Relaxed structures from a DFT study of these cases:
- the reaction EtSH → C2H5S* + H* (by C-H scission; EtSH = ethanethiol) on bare Mo(110)
- the reaction EtSH → SEt* + H* (by S-H scission; EtSH = ethanethiol) on bare Mo(110)
- ethanethiol adsorbed on bare Mo(110)
- the reaction EtSH → C2H5S* + H* (EtSH = ethanethiol) on bare Mo(110)

They can include metastable forms and reference structures, such as a clean host or a free molecule. Learned potentials proposed many of the starting structures, and made any amorphous part.

A slab (C2H6Mo64S), relaxed in r2SCAN+rVV10 with the first 32 atoms held:
73
Lattice="10.8912 0 0 -3.6304 10.2683 0 0 0 25" pbc="T T F"
Mo 0.908 1.284 6
Mo 3.63 1.284 6
Mo 6.353 1.284 6
Mo 9.076 1.284 6
Mo 0 3.851 6
Mo 2.723 3.851 6
Mo 5.446 3.851 6
Mo 8.168 3.851 6
Mo -0.908 6.418 6
Mo 1.815 6.418 6
Mo 4.538 6.418 6
Mo 7.261 6.418 6
Mo -1.815 8.985 6
Mo 0.908 8.985 6
Mo 3.63 8.985 6
Mo 6.353 8.985 6
Mo 0 0 8.223
Mo 2.723 0 8.223
Mo 5.446 0 8.223
Mo 8.168 0 8.223
Mo -0.908 2.567 8.223
Mo 1.815 2.567 8.223
Mo 4.538 2.567 8.223
Mo 7.261 2.567 8.223
Mo -1.815 5.134 8.223
Mo 0.908 5.134 8.223
Mo 3.63 5.134 8.223
Mo 6.353 5.134 8.223
Mo -2.723 7.701 8.223
Mo 0 7.701 8.223
Mo 2.723 7.701 8.223
Mo 5.446 7.701 8.223
Mo 6.354 1.282 10.45
Mo 5.446 3.832 10.442
Mo -0.903 6.414 10.444
Mo 1.811 6.422 10.446
Mo 6.351 9.003 10.444
Mo 0.909 1.285 10.459
Mo 3.629 1.282 10.459
Mo 9.074 1.285 10.45
Mo 0.003 3.849 10.451
Mo 2.72 3.854 10.459
Mo 8.163 3.852 10.452
Mo 4.547 6.413 10.465
Mo 7.251 6.422 10.464
Mo -1.813 8.982 10.457
Mo 0.906 8.986 10.45
Mo 3.637 8.983 10.454
Mo 2.721 0.004 12.592
Mo 10.885 0.009 12.585
Mo -0.909 2.57 12.59
Mo 1.818 2.562 12.592
Mo 4.544 2.561 12.586
Mo 7.26 2.573 12.591
Mo -1.789 5.129 12.587
Mo 0.898 5.138 12.595
Mo 3.602 5.125 12.556
Mo -2.699 7.708 12.556
Mo 0.01 7.697 12.592
Mo 2.695 7.705 12.59
Mo 1.815 10.267 12.588
Mo 4.538 10.266 12.592
Mo 6.405 5.107 12.655
Mo 5.394 7.731 12.657
S 5.932 6.432 14.637
H 7.989 7.33 15.367
H 4.953 6.086 15.52
H 8.136 4.889 15.9
C 7.191 6.824 15.921
C 7.683 5.577 16.619
H 6.721 7.546 16.592
H 6.869 5.055 17.126
H 8.435 5.841 17.365

A slab (C2H6Mo64S), relaxed in r2SCAN+rVV10 with the first 32 atoms held:
73
Lattice="10.8912 0 0 -3.6304 10.2683 0 0 0 25" pbc="T T F"
Mo 0.908 1.284 6
Mo 3.63 1.284 6
Mo 6.353 1.284 6
Mo 9.076 1.284 6
Mo 0 3.851 6
Mo 2.723 3.851 6
Mo 5.446 3.851 6
Mo 8.168 3.851 6
Mo -0.908 6.418 6
Mo 1.815 6.418 6
Mo 4.538 6.418 6
Mo 7.261 6.418 6
Mo -1.815 8.985 6
Mo 0.908 8.985 6
Mo 3.63 8.985 6
Mo 6.353 8.985 6
Mo 0 0 8.223
Mo 2.723 0 8.223
Mo 5.446 0 8.223
Mo 8.168 0 8.223
Mo -0.908 2.567 8.223
Mo 1.815 2.567 8.223
Mo 4.538 2.567 8.223
Mo 7.261 2.567 8.223
Mo -1.815 5.134 8.223
Mo 0.908 5.134 8.223
Mo 3.63 5.134 8.223
Mo 6.353 5.134 8.223
Mo -2.723 7.701 8.223
Mo 0 7.701 8.223
Mo 2.723 7.701 8.223
Mo 5.446 7.701 8.223
Mo 3.629 1.288 10.448
Mo 9.073 1.288 10.447
Mo 0.024 3.874 10.419
Mo 2.724 3.851 10.449
Mo 7.261 6.414 10.448
Mo 3.618 8.953 10.42
Mo 0.903 1.29 10.461
Mo 6.36 1.276 10.468
Mo 5.452 3.843 10.459
Mo 8.183 3.85 10.457
Mo -0.911 6.424 10.459
Mo 1.816 6.417 10.459
Mo 4.541 6.413 10.453
Mo -1.825 8.992 10.459
Mo 0.904 8.982 10.455
Mo 6.352 8.987 10.461
Mo 2.703 0.019 12.588
Mo -0.879 2.583 12.597
Mo 1.825 2.567 12.59
Mo 4.527 2.572 12.606
Mo 0.908 5.136 12.578
Mo 3.638 5.131 12.587
Mo 6.364 5.126 12.591
Mo 9.069 5.138 12.579
Mo 0.011 7.7 12.584
Mo 2.722 7.701 12.583
Mo 5.452 7.693 12.593
Mo 8.156 7.707 12.594
Mo -3.582 10.24 12.64
Mo 4.561 10.199 12.589
Mo 1.821 10.253 12.595
Mo 7.245 2.586 12.692
H 5.769 1.678 13.741
S 8.759 1.498 14.338
H 7.617 3.637 16.08
C 8.543 1.691 16.166
H 9.379 3.681 16.221
H 7.624 1.148 16.392
C 8.479 3.153 16.542
H 9.392 1.171 16.612
H 8.392 3.249 17.627

A slab (C2H6Mo64S), relaxed in r2SCAN+rVV10 with the first 32 atoms held:
73
Lattice="10.8912 0 0 -3.6304 10.2683 0 0 0 25" pbc="T T F"
Mo 0.908 1.284 6
Mo 3.63 1.284 6
Mo 6.353 1.284 6
Mo 9.076 1.284 6
Mo 0 3.851 6
Mo 2.723 3.851 6
Mo 5.446 3.851 6
Mo 8.168 3.851 6
Mo -0.908 6.418 6
Mo 1.815 6.418 6
Mo 4.538 6.418 6
Mo 7.261 6.418 6
Mo -1.815 8.985 6
Mo 0.908 8.985 6
Mo 3.63 8.985 6
Mo 6.353 8.985 6
Mo 0 0 8.223
Mo 2.723 0 8.223
Mo 5.446 0 8.223
Mo 8.168 0 8.223
Mo -0.908 2.567 8.223
Mo 1.815 2.567 8.223
Mo 4.538 2.567 8.223
Mo 7.261 2.567 8.223
Mo -1.815 5.134 8.223
Mo 0.908 5.134 8.223
Mo 3.63 5.134 8.223
Mo 6.353 5.134 8.223
Mo -2.723 7.701 8.223
Mo 0 7.701 8.223
Mo 2.723 7.701 8.223
Mo 5.446 7.701 8.223
Mo 3.63 1.268 10.444
Mo 9.077 1.283 10.449
Mo 8.173 3.848 10.442
Mo -0.001 3.853 10.445
Mo -0.91 6.419 10.45
Mo 4.535 6.434 10.445
Mo 0.91 8.983 10.447
Mo 3.63 8.986 10.45
Mo 0.905 1.286 10.457
Mo 6.347 1.286 10.453
Mo 2.732 3.841 10.472
Mo 5.437 3.854 10.463
Mo 1.82 6.417 10.454
Mo 7.263 6.413 10.459
Mo -1.815 8.982 10.458
Mo 6.356 8.988 10.459
Mo 5.447 0.003 12.592
Mo 8.168 0.002 12.589
Mo 1.793 2.566 12.584
Mo 7.297 2.561 12.587
Mo 9.966 2.574 12.584
Mo -1.805 5.132 12.596
Mo 0.885 5.149 12.581
Mo 6.385 5.147 12.551
Mo 0.001 7.7 12.59
Mo 2.724 7.7 12.595
Mo 5.44 7.708 12.586
Mo 8.166 7.705 12.594
Mo -0.897 10.255 12.574
Mo 7.26 10.258 12.586
Mo 4.597 2.545 12.656
Mo 3.576 5.166 12.661
S 4.233 3.912 14.635
H 1.358 3.102 15.002
H 2.373 1.682 15.404
H 5.295 4.322 15.38
C 2.015 2.649 15.766
C 3.156 3.565 16.116
H 2.819 4.541 16.466
H 1.38 2.474 16.637
H 3.828 3.12 16.851

A slab (C2H6Mo64S), relaxed in r2SCAN+rVV10 with the first 32 atoms held:
73
Lattice="10.8912 0 0 -3.6304 10.2683 0 0 0 25" pbc="T T F"
Mo 0.908 1.284 6
Mo 3.63 1.284 6
Mo 6.353 1.284 6
Mo 9.076 1.284 6
Mo 0 3.851 6
Mo 2.723 3.851 6
Mo 5.446 3.851 6
Mo 8.168 3.851 6
Mo -0.908 6.418 6
Mo 1.815 6.418 6
Mo 4.538 6.418 6
Mo 7.261 6.418 6
Mo -1.815 8.985 6
Mo 0.908 8.985 6
Mo 3.63 8.985 6
Mo 6.353 8.985 6
Mo 0 0 8.223
Mo 2.723 0 8.223
Mo 5.446 0 8.223
Mo 8.168 0 8.223
Mo -0.908 2.567 8.223
Mo 1.815 2.567 8.223
Mo 4.538 2.567 8.223
Mo 7.261 2.567 8.223
Mo -1.815 5.134 8.223
Mo 0.908 5.134 8.223
Mo 3.63 5.134 8.223
Mo 6.353 5.134 8.223
Mo -2.723 7.701 8.223
Mo 0 7.701 8.223
Mo 2.723 7.701 8.223
Mo 5.446 7.701 8.223
Mo 3.62 1.253 10.416
Mo -0.005 3.852 10.445
Mo 5.442 3.854 10.448
Mo 7.285 6.437 10.42
Mo 3.626 8.988 10.445
Mo 0.902 1.285 10.458
Mo 6.348 1.286 10.463
Mo 9.066 1.29 10.46
Mo 2.732 3.84 10.461
Mo 8.164 3.855 10.464
Mo -0.905 6.416 10.453
Mo 1.824 6.411 10.459
Mo 4.55 6.412 10.462
Mo -1.816 8.984 10.456
Mo 0.91 8.982 10.452
Mo 6.35 8.99 10.458
Mo 2.718 0 12.583
Mo 8.148 0 12.591
Mo 4.53 2.523 12.6
Mo 7.307 2.534 12.63
Mo 1.814 2.56 12.574
Mo 9.975 2.586 12.592
Mo -1.806 5.14 12.594
Mo 0.907 5.134 12.613
Mo 6.391 5.157 12.603
Mo -2.724 7.708 12.584
Mo -0.023 7.718 12.582
Mo 2.724 7.7 12.614
Mo 5.451 7.706 12.573
Mo -3.628 10.267 12.588
Mo 1.811 10.26 12.593
Mo 3.611 5.146 12.679
H 2.329 6.053 13.764
S 5.093 4.091 14.341
H 2.63 4.025 16
H 3.454 2.472 16.189
C 4.776 4.177 16.163
H 4.798 5.242 16.399
C 3.459 3.519 16.499
H 5.63 3.683 16.627
H 3.292 3.56 17.578

A slab (C2H6Mo64S), relaxed in r2SCAN+rVV10 with the first 32 atoms held:
73
Lattice="10.8912 0 0 -3.6304 10.2683 0 0 0 25" pbc="T T F"
Mo 0.908 1.284 6
Mo 3.63 1.284 6
Mo 6.353 1.284 6
Mo 9.076 1.284 6
Mo 0 3.851 6
Mo 2.723 3.851 6
Mo 5.446 3.851 6
Mo 8.168 3.851 6
Mo -0.908 6.418 6
Mo 1.815 6.418 6
Mo 4.538 6.418 6
Mo 7.261 6.418 6
Mo -1.815 8.985 6
Mo 0.908 8.985 6
Mo 3.63 8.985 6
Mo 6.353 8.985 6
Mo 0 0 8.223
Mo 2.723 0 8.223
Mo 5.446 0 8.223
Mo 8.168 0 8.223
Mo -0.908 2.567 8.223
Mo 1.815 2.567 8.223
Mo 4.538 2.567 8.223
Mo 7.261 2.567 8.223
Mo -1.815 5.134 8.223
Mo 0.908 5.134 8.223
Mo 3.63 5.134 8.223
Mo 6.353 5.134 8.223
Mo -2.723 7.701 8.223
Mo 0 7.701 8.223
Mo 2.723 7.701 8.223
Mo 5.446 7.701 8.223
Mo 3.617 1.254 10.419
Mo 0.003 3.851 10.448
Mo 5.441 3.852 10.449
Mo 7.286 6.438 10.423
Mo 0.907 8.984 10.448
Mo 3.625 8.985 10.448
Mo 0.9 1.284 10.459
Mo 6.346 1.286 10.46
Mo 9.066 1.289 10.458
Mo 2.728 3.837 10.457
Mo 8.166 3.852 10.461
Mo -0.903 6.417 10.453
Mo 1.824 6.414 10.458
Mo 4.548 6.414 10.468
Mo -1.815 8.984 10.458
Mo 6.355 8.988 10.455
Mo 2.723 -0.001 12.577
Mo 8.145 0.013 12.588
Mo 4.536 2.537 12.597
Mo 7.308 2.528 12.637
Mo 1.809 2.573 12.58
Mo 9.977 2.578 12.597
Mo -1.806 5.13 12.593
Mo 0.919 5.127 12.591
Mo 6.424 5.132 12.595
Mo -2.721 7.701 12.585
Mo 0.006 7.695 12.586
Mo 2.713 7.711 12.604
Mo 5.463 7.7 12.594
Mo -3.625 10.258 12.583
Mo 1.818 10.262 12.589
Mo 3.602 5.144 12.689
H 3.971 6.839 13.737
S 5.114 4.083 14.344
H 2.655 4.105 16.025
H 3.427 2.524 16.195
C 4.807 4.182 16.168
H 4.864 5.246 16.401
C 3.471 3.568 16.513
H 5.648 3.663 16.629
H 3.317 3.607 17.593

A slab (C2H6Mo64S), relaxed in r2SCAN+rVV10 with the first 32 atoms held:
73
Lattice="10.8912 0 0 -3.6304 10.2683 0 0 0 25" pbc="T T F"
Mo 0.908 1.284 6
Mo 3.63 1.284 6
Mo 6.353 1.284 6
Mo 9.076 1.284 6
Mo 0 3.851 6
Mo 2.723 3.851 6
Mo 5.446 3.851 6
Mo 8.168 3.851 6
Mo -0.908 6.418 6
Mo 1.815 6.418 6
Mo 4.538 6.418 6
Mo 7.261 6.418 6
Mo -1.815 8.985 6
Mo 0.908 8.985 6
Mo 3.63 8.985 6
Mo 6.353 8.985 6
Mo 0 0 8.223
Mo 2.723 0 8.223
Mo 5.446 0 8.223
Mo 8.168 0 8.223
Mo -0.908 2.567 8.223
Mo 1.815 2.567 8.223
Mo 4.538 2.567 8.223
Mo 7.261 2.567 8.223
Mo -1.815 5.134 8.223
Mo 0.908 5.134 8.223
Mo 3.63 5.134 8.223
Mo 6.353 5.134 8.223
Mo -2.723 7.701 8.223
Mo 0 7.701 8.223
Mo 2.723 7.701 8.223
Mo 5.446 7.701 8.223
Mo 3.618 1.265 10.429
Mo 9.076 1.282 10.448
Mo 0 3.851 10.446
Mo 5.446 3.85 10.446
Mo 7.273 6.434 10.431
Mo 3.63 8.985 10.447
Mo 0.905 1.285 10.456
Mo 6.346 1.285 10.459
Mo 2.726 3.845 10.461
Mo 8.165 3.857 10.459
Mo -0.906 6.417 10.456
Mo 1.814 6.418 10.451
Mo 4.545 6.415 10.463
Mo -1.815 8.986 10.46
Mo 0.909 8.983 10.456
Mo 6.351 8.986 10.457
Mo 2.733 0.013 12.581
Mo 5.458 0.008 12.59
Mo 7.316 2.528 12.58
Mo -0.903 2.565 12.591
Mo 1.813 2.583 12.588
Mo 4.556 2.594 12.647
Mo 0.901 5.137 12.592
Mo 6.334 5.104 12.65
Mo 9.075 5.121 12.589
Mo 3.574 5.175 12.583
Mo -0.002 7.705 12.586
Mo 2.717 7.71 12.594
Mo 5.431 7.698 12.59
Mo 8.158 7.688 12.583
Mo -3.625 10.265 12.587
Mo 4.544 10.264 12.592
S 5.393 3.879 14.554
H 7.256 2.678 15.392
H 4.526 4.466 15.451
H 5.273 1.245 15.93
C 6.382 3.089 15.912
C 5.583 2.028 16.628
H 6.713 3.905 16.558
H 4.689 2.448 17.093
H 6.188 1.569 17.412

A slab (C2H6Mo64S), relaxed in r2SCAN+rVV10 with the first 32 atoms held:
73
Lattice="10.8912 0 0 -3.6304 10.2683 0 0 0 25" pbc="T T F"
Mo 0.908 1.284 6
Mo 3.63 1.284 6
Mo 6.353 1.284 6
Mo 9.076 1.284 6
Mo 0 3.851 6
Mo 2.723 3.851 6
Mo 5.446 3.851 6
Mo 8.168 3.851 6
Mo -0.908 6.418 6
Mo 1.815 6.418 6
Mo 4.538 6.418 6
Mo 7.261 6.418 6
Mo -1.815 8.985 6
Mo 0.908 8.985 6
Mo 3.63 8.985 6
Mo 6.353 8.985 6
Mo 0 0 8.223
Mo 2.723 0 8.223
Mo 5.446 0 8.223
Mo 8.168 0 8.223
Mo -0.908 2.567 8.223
Mo 1.815 2.567 8.223
Mo 4.538 2.567 8.223
Mo 7.261 2.567 8.223
Mo -1.815 5.134 8.223
Mo 0.908 5.134 8.223
Mo 3.63 5.134 8.223
Mo 6.353 5.134 8.223
Mo -2.723 7.701 8.223
Mo 0 7.701 8.223
Mo 2.723 7.701 8.223
Mo 5.446 7.701 8.223
Mo 3.624 1.256 10.428
Mo 0.004 3.85 10.44
Mo 1.819 6.412 10.448
Mo 7.283 6.438 10.423
Mo 3.628 8.984 10.444
Mo 0.904 1.285 10.457
Mo 6.347 1.286 10.461
Mo 9.071 1.288 10.451
Mo 2.727 3.842 10.463
Mo 5.436 3.855 10.454
Mo 8.166 3.855 10.465
Mo -0.903 6.414 10.454
Mo 4.546 6.414 10.464
Mo -1.815 8.991 10.457
Mo 0.908 8.981 10.453
Mo 6.348 8.99 10.456
Mo 5.443 0.008 12.593
Mo 8.155 0.008 12.596
Mo 4.553 2.54 12.615
Mo 7.324 2.523 12.608
Mo 1.803 2.564 12.572
Mo 9.979 2.576 12.595
Mo -1.794 5.114 12.597
Mo 0.911 5.125 12.594
Mo 0.011 7.687 12.581
Mo 2.723 7.706 12.596
Mo 5.414 7.728 12.574
Mo 8.153 7.711 12.598
Mo -0.913 10.255 12.579
Mo 7.26 10.253 12.589
Mo 3.569 5.183 12.652
Mo 6.369 5.154 12.657
H 7.81 6.032 13.708
S 4.979 4.165 14.358
H 4.055 6.469 16
H 5.814 6.363 16.143
C 4.808 4.453 16.175
H 3.853 4 16.442
C 4.872 5.931 16.486
H 5.62 3.887 16.634
H 4.796 6.084 17.565

A slab (C2H6Mo64S), relaxed in r2SCAN+rVV10 with the first 32 atoms held:
73
Lattice="10.8912 0 0 -3.6304 10.2683 0 0 0 25" pbc="T T F"
Mo 0.908 1.284 6
Mo 3.63 1.284 6
Mo 6.353 1.284 6
Mo 9.076 1.284 6
Mo 0 3.851 6
Mo 2.723 3.851 6
Mo 5.446 3.851 6
Mo 8.168 3.851 6
Mo -0.908 6.418 6
Mo 1.815 6.418 6
Mo 4.538 6.418 6
Mo 7.261 6.418 6
Mo -1.815 8.985 6
Mo 0.908 8.985 6
Mo 3.63 8.985 6
Mo 6.353 8.985 6
Mo 0 0 8.223
Mo 2.723 0 8.223
Mo 5.446 0 8.223
Mo 8.168 0 8.223
Mo -0.908 2.567 8.223
Mo 1.815 2.567 8.223
Mo 4.538 2.567 8.223
Mo 7.261 2.567 8.223
Mo -1.815 5.134 8.223
Mo 0.908 5.134 8.223
Mo 3.63 5.134 8.223
Mo 6.353 5.134 8.223
Mo -2.723 7.701 8.223
Mo 0 7.701 8.223
Mo 2.723 7.701 8.223
Mo 5.446 7.701 8.223
Mo 9.075 1.284 10.448
Mo 5.439 3.822 10.432
Mo 1.815 6.418 10.441
Mo -1.801 9.009 10.426
Mo 0.904 1.287 10.45
Mo 3.629 1.284 10.464
Mo 6.363 1.284 10.451
Mo -0.005 3.854 10.452
Mo 2.718 3.851 10.454
Mo 8.164 3.853 10.463
Mo -0.919 6.423 10.459
Mo 4.545 6.411 10.46
Mo 7.255 6.422 10.462
Mo 0.91 8.982 10.457
Mo 3.641 8.983 10.451
Mo 6.369 8.986 10.455
Mo 2.703 0.024 12.593
Mo 1.814 2.566 12.588
Mo 4.529 2.562 12.58
Mo 7.253 2.557 12.593
Mo 9.977 2.572 12.58
Mo -1.762 5.123 12.619
Mo 3.61 5.125 12.576
Mo 6.371 5.093 12.607
Mo 0.923 5.15 12.588
Mo 0.035 7.705 12.598
Mo 2.746 7.674 12.587
Mo -3.624 10.261 12.576
Mo 1.831 10.254 12.614
Mo 4.534 10.261 12.591
Mo -2.702 7.697 12.658
Mo 5.396 7.727 12.659
H 0.361 9.376 13.706
S 6.371 6.569 14.553
H 8.94 5.102 14.93
C 8.045 7.112 14.85
H 8.015 8.039 15.43
C -1.993 6.051 15.51
H -0.968 6.406 15.63
H 5.727 6.407 15.766
H 8.518 5.745 16.493

A slab (C2H6Mo64S), relaxed in r2SCAN+rVV10 with the first 32 atoms held:
73
Lattice="10.8912 0 0 -3.6304 10.2683 0 0 0 25" pbc="T T F"
Mo 0.908 1.284 6
Mo 3.63 1.284 6
Mo 6.353 1.284 6
Mo 9.076 1.284 6
Mo 0 3.851 6
Mo 2.723 3.851 6
Mo 5.446 3.851 6
Mo 8.168 3.851 6
Mo -0.908 6.418 6
Mo 1.815 6.418 6
Mo 4.538 6.418 6
Mo 7.261 6.418 6
Mo -1.815 8.985 6
Mo 0.908 8.985 6
Mo 3.63 8.985 6
Mo 6.353 8.985 6
Mo 0 0 8.223
Mo 2.723 0 8.223
Mo 5.446 0 8.223
Mo 8.168 0 8.223
Mo -0.908 2.567 8.223
Mo 1.815 2.567 8.223
Mo 4.538 2.567 8.223
Mo 7.261 2.567 8.223
Mo -1.815 5.134 8.223
Mo 0.908 5.134 8.223
Mo 3.63 5.134 8.223
Mo 6.353 5.134 8.223
Mo -2.723 7.701 8.223
Mo 0 7.701 8.223
Mo 2.723 7.701 8.223
Mo 5.446 7.701 8.223
Mo 6.336 1.279 10.444
Mo 0.018 3.855 10.442
Mo 7.255 6.421 10.444
Mo 6.358 8.982 10.446
Mo 0.904 1.288 10.453
Mo 3.629 1.284 10.45
Mo 9.069 1.29 10.465
Mo 2.725 3.85 10.45
Mo 5.449 3.846 10.454
Mo 8.175 3.842 10.464
Mo -0.911 6.419 10.456
Mo 1.816 6.419 10.459
Mo 4.536 6.42 10.452
Mo -1.814 8.983 10.452
Mo 0.907 8.983 10.459
Mo 3.635 8.984 10.459
Mo 2.72 -0.001 12.588
Mo 5.438 0.003 12.587
Mo 1.813 2.566 12.592
Mo 4.542 2.568 12.592
Mo 0.918 5.131 12.584
Mo 3.633 5.135 12.59
Mo -1.815 5.161 12.553
Mo 6.34 5.158 12.587
Mo 0.005 7.7 12.593
Mo 2.717 7.701 12.593
Mo 5.452 7.694 12.596
Mo 8.161 7.709 12.592
Mo -3.619 10.243 12.589
Mo 4.538 10.24 12.556
Mo -0.864 2.529 12.655
Mo 7.219 2.609 12.658
S 8.635 2.605 14.641
H 8.552 4.847 15.364
H 8.693 1.566 15.522
C 8.723 3.922 15.925
H -0.019 4.065 15.932
H 7.869 3.762 16.587
C -0.836 3.912 16.641
H -0.669 2.968 17.163
H -0.808 4.717 17.378

A slab (C2H6Mo64S), relaxed in r2SCAN+rVV10 with the first 32 atoms held:
73
Lattice="10.8912 0 0 -3.6304 10.2683 0 0 0 25" pbc="T T F"
Mo 0.908 1.284 6
Mo 3.63 1.284 6
Mo 6.353 1.284 6
Mo 9.076 1.284 6
Mo 0 3.851 6
Mo 2.723 3.851 6
Mo 5.446 3.851 6
Mo 8.168 3.851 6
Mo -0.908 6.418 6
Mo 1.815 6.418 6
Mo 4.538 6.418 6
Mo 7.261 6.418 6
Mo -1.815 8.985 6
Mo 0.908 8.985 6
Mo 3.63 8.985 6
Mo 6.353 8.985 6
Mo 0 0 8.223
Mo 2.723 0 8.223
Mo 5.446 0 8.223
Mo 8.168 0 8.223
Mo -0.908 2.567 8.223
Mo 1.815 2.567 8.223
Mo 4.538 2.567 8.223
Mo 7.261 2.567 8.223
Mo -1.815 5.134 8.223
Mo 0.908 5.134 8.223
Mo 3.63 5.134 8.223
Mo 6.353 5.134 8.223
Mo -2.723 7.701 8.223
Mo 0 7.701 8.223
Mo 2.723 7.701 8.223
Mo 5.446 7.701 8.223
Mo 3.619 1.253 10.416
Mo -0.005 3.852 10.445
Mo 5.442 3.853 10.448
Mo 7.285 6.437 10.419
Mo 3.627 8.989 10.444
Mo 0.902 1.285 10.458
Mo 6.348 1.286 10.463
Mo 9.066 1.29 10.459
Mo 2.731 3.841 10.463
Mo 8.164 3.855 10.464
Mo -0.905 6.415 10.453
Mo 1.824 6.412 10.459
Mo 4.55 6.413 10.463
Mo -1.816 8.984 10.456
Mo 0.91 8.983 10.452
Mo 6.35 8.989 10.457
Mo 0.003 -0.001 12.588
Mo 2.719 0 12.583
Mo 8.149 0.001 12.591
Mo 4.53 2.522 12.6
Mo 7.306 2.535 12.63
Mo -0.915 2.587 12.591
Mo 1.814 2.56 12.575
Mo -1.806 5.141 12.594
Mo 0.907 5.134 12.614
Mo 6.393 5.158 12.604
Mo -2.724 7.708 12.583
Mo -0.023 7.719 12.582
Mo 2.724 7.7 12.614
Mo 5.451 7.708 12.574
Mo 1.811 10.26 12.593
Mo 3.611 5.147 12.678
H 2.331 6.051 13.767
S 5.093 4.091 14.341
H 2.621 4.087 15.989
H 3.406 2.515 16.185
C 4.769 4.187 16.16
H 4.816 5.252 16.394
C 3.435 3.562 16.492
H 5.609 3.675 16.631
H 3.264 3.61 17.57
